Relaxed structures: P3121 BiPO4(10-10) on Pm-3m Ca3PN(110)

2 cells of BiPO4(10-10) on 3 of Ca3PN(110), with [0001] along [1-10]; the film is strained by +3.1% and +1.3% in the plane and −1.2% along its normal. The learned potential PET-MAD placed the film on the substrate, for up to three pairs of terminations. DFT then relaxed up to 6 Å on each side of the interface, with the rest of the substrate held and the rest of the film rigid, and the same atoms of each slab alone.

The interface (18 Bi, 63 Ca, 21 N, 72 O and 39 P atoms), relaxed in r2SCAN+rVV10:
213
Lattice="0 6.6432 0 -14.0923 0 0 0 0 53.76" pbc="T T F"
Ca -11.749 5.434 6.812
Ca -7.052 5.434 6.812
Ca -2.354 5.434 6.812
Ca -9.398 3.083 7.847
Ca -4.7 3.083 7.847
Ca -0.003 3.083 7.847
N -11.748 3.471 7.873
N -7.05 3.471 7.873
N -2.353 3.471 7.873
P -9.402 6.525 8.158
P -4.705 6.525 8.158
P -0.007 6.525 8.158
Ca -11.744 1.42 9.335
Ca -7.047 1.42 9.335
Ca -2.349 1.42 9.335
Ca -11.744 4.696 9.839
Ca -7.047 4.696 9.839
Ca -2.349 4.696 9.839
Ca -9.395 0.044 11.239
Ca -4.698 0.044 11.239
Ca 0 0.044 11.239
N -11.746 6.624 11.228
N -7.048 6.624 11.228
N -2.351 6.624 11.228
P -9.402 3.273 11.302
P -4.704 3.273 11.302
P -0.007 3.273 11.302
Ca -11.744 1.661 12.883
Ca -7.046 1.661 12.883
Ca -2.349 1.661 12.883
Ca -11.744 4.982 12.883
Ca -7.046 4.982 12.883
Ca -2.349 4.982 12.883
P -9.395 0 14.543
P -4.697 0 14.543
P 0 0 14.543
N -11.744 3.322 14.543
Ca -9.395 3.322 14.543
N -7.046 3.322 14.543
Ca -4.697 3.322 14.543
N -2.349 3.322 14.543
Ca 0 3.322 14.543
Ca -11.744 1.661 16.204
Ca -7.046 1.661 16.204
Ca -2.349 1.661 16.204
Ca -11.744 4.982 16.204
Ca -7.046 4.982 16.204
Ca -2.349 4.982 16.204
N -11.744 0 17.865
Ca -9.395 0 17.865
N -7.046 0 17.865
Ca -4.697 0 17.865
N -2.349 0 17.865
Ca 0 0 17.865
P -9.395 3.322 17.865
P -4.697 3.322 17.865
P 0 3.322 17.865
Ca -11.744 1.661 19.526
Ca -7.046 1.661 19.526
Ca -2.349 1.661 19.526
Ca -11.744 4.982 19.526
Ca -7.046 4.982 19.526
Ca -2.349 4.982 19.526
P -9.395 0 21.187
P -4.697 0 21.187
P 0 0 21.187
N -11.744 3.322 21.187
Ca -9.395 3.322 21.187
N -7.046 3.322 21.187
Ca -4.697 3.322 21.187
N -2.349 3.322 21.187
Ca 0 3.322 21.187
Ca -11.744 1.661 22.847
Ca -7.046 1.661 22.847
Ca -2.349 1.661 22.847
Ca -11.744 4.982 22.847
Ca -7.046 4.982 22.847
Ca -2.349 4.982 22.847
P -0.133 3.297 24.08
Ca -14.088 0.299 24.405
P -9.275 3.352 24.351
P -4.76 3.316 24.485
Ca -9.387 6.524 24.526
N -11.751 6.58 24.474
N -7.033 6.606 24.546
Ca -4.639 6.601 24.541
N -2.297 6.632 24.514
Ca -12.471 4.629 25.865
Ca -1.899 4.795 26.098
Ca -6.974 1.621 26.228
Ca -6.986 4.907 26.278
Ca -11.642 1.052 26.527
Ca -2.186 1.418 26.532
N -11.923 3.088 27.212
P -4.614 6.525 27.421
Ca -9.827 3.586 27.534
P -14.047 6.476 27.523
P -9.186 6.58 27.713
N -1.923 3.342 27.857
Ca -4.224 3.553 27.934
N -7.443 3.204 27.983
Ca -13.742 2.641 28.445
Bi -7.876 1.57 29.381
Ca -1.472 5.003 29.628
O -5.03 2.56 29.775
O -10.414 4.022 29.818
Bi -5.041 0.26 29.946
O -11.909 1.879 29.93
Ca -8.075 4.744 29.936
O -12.886 4.195 30.147
O -3.64 4.548 30.088
Ca -11.568 6.273 30.074
P -11.657 3.3 30.453
P -4.778 3.746 30.742
O -6.003 4.664 30.735
O -1.458 5.261 31.9
O -11.434 3.259 31.971
O -4.466 3.195 32.116
O -8.489 4.858 32.144
O -10.293 6.631 32.073
O -3.169 0.422 32.487
P -9.374 5.794 32.977
P -2.213 5.964 33.019
Bi -2.618 2.613 33.117
Bi -9.69 2.679 33.104
O -2.976 4.869 33.836
O -8.592 0.122 33.898
O -10.149 4.764 33.886
O -1.245 0.088 33.969
O -11.316 2.283 34.452
O -4.201 2.353 34.511
O -8.415 2.635 35.228
O -1.368 2.629 35.232
O -5.966 0.664 35.323
O -13.008 0.622 35.375
P -11.735 1.431 35.673
P -4.675 1.442 35.67
Bi -11.548 4.766 35.897
Bi -4.502 4.766 35.897
O -10.665 0.377 36.011
O -3.619 0.377 36.011
O -7.158 4.753 36.003
O -0.112 4.753 36.003
Bi -8.023 0.346 36.112
Bi -0.977 0.346 36.112
P -8.211 3.679 36.353
P -1.165 3.679 36.353
O -9.5 4.484 36.638
O -2.454 4.484 36.638
O -11.959 2.485 36.773
O -4.912 2.485 36.773
O -7.797 2.83 37.57
O -0.751 2.83 37.57
O -11.981 5.031 38.046
O -4.935 5.031 38.046
O -13.735 0.289 38.246
O -6.689 0.289 38.246
Bi -13.164 2.563 38.987
Bi -6.118 2.563 38.987
P -12.867 5.883 38.978
P -5.821 5.883 38.978
O -13.718 4.83 39.723
O -6.672 4.83 39.723
O -11.99 0.087 39.916
O -4.944 0.087 39.916
O -7.816 2.295 40.391
O -0.77 2.295 40.391
O -11.924 2.627 41.19
O -4.878 2.627 41.19
O -9.479 0.604 41.328
O -2.433 0.604 41.328
P -8.21 1.437 41.612
P -1.164 1.437 41.612
Bi -8.025 4.766 41.848
Bi -0.979 4.766 41.848
O -7.142 0.377 41.962
O -0.096 0.377 41.962
O -10.681 4.753 41.955
O -3.635 4.753 41.955
Bi -11.546 0.346 42.063
Bi -4.5 0.346 42.063
P -11.734 3.679 42.304
P -4.688 3.679 42.304
O -8.46 2.476 42.736
O -1.414 2.476 42.736
O -13.007 4.491 42.702
O -5.96 4.491 42.702
O -11.253 2.823 43.499
O -4.207 2.823 43.499
O -10.026 0.354 44.041
O -2.98 0.354 44.041
O -8.432 4.978 44.126
O -1.386 4.978 44.126
O -13.009 0.399 44.59
O -5.963 0.399 44.59
Bi -9.646 2.282 44.967
Bi -2.6 2.282 44.967
P -9.469 5.835 44.953
P -2.422 5.835 44.953
O -10.665 4.857 45.219
O -3.619 4.857 45.219
Bi -12.912 5.068 45.491
Bi -5.865 5.068 45.491
P -12.864 1.235 45.936
P -5.818 1.235 45.936
O -11.581 2.107 45.945
O -4.534 2.107 45.945
O -8.846 6.499 46.145
O -1.8 6.499 46.145
O -14.044 2.104 46.241
O -6.998 2.104 46.241
O -12.633 6.64 46.918
O -5.587 6.64 46.918

The strained slab of P3121 BiPO4(10-10) alone (18 Bi, 72 O and 18 P atoms), relaxed in r2SCAN+rVV10:
108
Lattice="0 6.6432 0 -14.0923 0 0 0 0 30.24" pbc="T T F"
O -12.658 5.058 7.289
O -5.609 5.054 7.285
O -11.104 3.211 8.046
O -4.057 3.206 8.044
O -1.498 5.026 8.049
O -8.54 5.029 8.051
P -12.462 3.889 8.312
P -5.415 3.885 8.308
O -13.561 2.857 8.408
O -6.515 2.854 8.402
Bi -12.53 0.085 8.696
Bi -5.485 0.08 8.693
O -10.267 0.169 8.788
O -3.222 0.166 8.789
Bi -9.17 2.904 9.074
Bi -2.124 2.902 9.074
P -9.11 5.859 9.175
P -2.065 5.857 9.174
O -5.362 4.781 9.648
O -12.407 4.786 9.651
O -8.02 0.076 9.899
O -0.974 0.074 9.896
O -9.623 4.773 10.184
O -2.577 4.77 10.184
O -10.89 2.296 10.585
O -3.844 2.296 10.585
O -12.675 0.635 11.318
O -5.629 0.635 11.319
O -8.098 2.559 11.334
O -1.052 2.559 11.334
P -11.37 1.425 11.742
P -4.325 1.424 11.741
Bi -11.253 4.694 12.006
Bi -4.207 4.694 12.006
O -10.37 0.305 12.12
O -3.324 0.305 12.12
O -13.909 4.681 12.113
O -6.863 4.681 12.113
Bi -7.728 0.274 12.221
Bi -0.682 0.274 12.221
P -7.916 3.607 12.462
P -0.87 3.607 12.462
O -9.205 4.413 12.747
O -2.159 4.413 12.747
O -11.664 2.413 12.883
O -4.617 2.413 12.883
O -7.502 2.758 13.68
O -0.456 2.758 13.68
O -11.686 4.959 14.156
O -4.64 4.959 14.156
O -13.44 0.218 14.355
O -6.394 0.218 14.355
Bi -12.869 2.491 15.097
Bi -5.823 2.491 15.097
P -12.572 5.812 15.088
P -5.526 5.812 15.088
O -13.423 4.758 15.832
O -6.377 4.758 15.832
O -11.695 0.015 16.026
O -4.649 0.015 16.026
O -7.521 2.223 16.5
O -0.475 2.223 16.5
O -11.629 2.555 17.3
O -4.583 2.555 17.3
O -9.184 0.532 17.438
O -2.138 0.532 17.438
P -7.915 1.365 17.721
P -0.869 1.365 17.721
Bi -7.73 4.694 17.957
Bi -0.684 4.694 17.957
O -13.893 0.305 18.072
O -6.847 0.305 18.072
O -10.386 4.681 18.064
O -3.34 4.681 18.064
Bi -11.251 0.274 18.173
Bi -4.205 0.274 18.173
P -11.439 3.607 18.414
P -4.393 3.607 18.414
O -8.165 2.404 18.846
O -1.119 2.404 18.846
O -12.712 4.419 18.812
O -5.665 4.419 18.812
O -10.958 2.751 19.608
O -3.912 2.751 19.608
O -9.731 0.282 20.15
O -2.685 0.282 20.15
O -8.137 4.906 20.236
O -1.091 4.906 20.236
O -12.714 0.327 20.699
O -5.668 0.327 20.699
Bi -9.351 2.21 21.077
Bi -2.305 2.21 21.077
P -9.174 5.763 21.063
P -2.127 5.763 21.063
O -10.37 4.785 21.329
O -3.324 4.785 21.329
Bi -12.617 4.997 21.6
Bi -5.571 4.997 21.6
P -12.569 1.163 22.046
P -5.523 1.163 22.046
O -11.286 2.035 22.055
O -4.239 2.035 22.055
O -8.551 6.427 22.254
O -1.505 6.427 22.254
O -13.749 2.033 22.35
O -6.703 2.033 22.35
O -12.338 6.568 23.027
O -5.292 6.568 23.027
